Relaxed crystal structures

Sm2ZrS5 (Pnma), relaxed in r2SCAN:
{"group": "Pnma", "cell": {"a": 11.649, "b": 7.892, "c": 7.342}, "sites": [["Sm", "8d", 0.1775, 0.0017, 0.0278], ["Zr", "4c", 0.493, 0.25, 0.0761], ["S", "4c", 0.207, 0.25, 0.315], ["S", "4c", 0.3171, 0.25, 0.8368], ["S", "4c", 0.4963, 0.25, 0.4462], ["S", "8d", 0.09, 0.0359, 0.6622]]}

BaGe2S5 (Fd-3m), relaxed in r2SCAN:
{"group": "Fd-3m", "origin": 2, "cell": {"a": 15.061}, "sites": [["Ba", "16d", 0.5, 0.5, 0.5], ["Ge", "32e", 0.2083, 0.2083, 0.2083], ["S", "32e", 0.2908, 0.2908, 0.2908], ["S", "48f", 0.2984, 0.125, 0.125]]}

SrSi2S5 (Fd-3m), relaxed in r2SCAN:
{"group": "Fd-3m", "origin": 2, "cell": {"a": 14.522}, "sites": [["Sr", "16d", 0.5, 0.5, 0.5], ["Si", "32e", 0.2081, 0.2081, 0.2081], ["S", "32e", 0.2903, 0.2903, 0.2903], ["S", "48f", 0.297, 0.125, 0.125]]}

ZnSi2S5 (C222), relaxed in r2SCAN:
{"group": "C222", "cell": {"a": 5.509, "b": 22.981, "c": 5.331}, "sites": [["Zn", "2a", 0, 0, 0], ["Zn", "2c", 0.5, 0, 0.5], ["Si", "4h", 0, 0.1047, 0.5], ["Si", "4g", 0, 0.2018, 0], ["S", "8l", 0.2463, 0.0587, 0.2593], ["S", "8l", 0.7734, 0.1549, 0.257], ["S", "4k", 0.25, 0.25, 0.2258]]}

ZnSi2S5 (C222), relaxed in r2SCAN:
{"group": "C222", "cell": {"a": 5.131, "b": 25.602, "c": 5.39}, "sites": [["Zn", "2a", 0, 0, 0], ["Zn", "2c", 0.5, 0, 0.5], ["Si", "4h", 0, 0.0978, 0.5], ["Si", "4h", 0, 0.2047, 0.5], ["S", "8l", 0.2508, 0.0549, 0.2534], ["S", "8l", 0.2156, 0.1513, 0.7237], ["S", "4k", 0.25, 0.25, 0.2632]]}

BaSi2S5 (P31m), relaxed in r2SCAN:
{"group": "P31m", "cell": {"a": 5.967, "c": 6.151}, "sites": [["Ba", "1a", 0, 0, 0.5], ["Si", "2b", "1/3", "2/3", 0.1439], ["S", "2b", "1/3", "2/3", 0.4731], ["S", "3c", 0.3423, 0, -0.0058]]}

BaSi2S5 (P-421c), relaxed in r2SCAN:
{"group": "P-42_1c", "cell": {"a": 8.502, "c": 14.065}, "sites": [["Ba", "4d", 0, 0.5, 0.2125], ["Si", "8e", 0.1611, 0.1293, 0.0845], ["S", "8e", 0.299, 0.2585, 0.175], ["S", "8e", 0.2973, -0.0348, 0.0017], ["S", "4c", 0, 0, 0.1706]]}
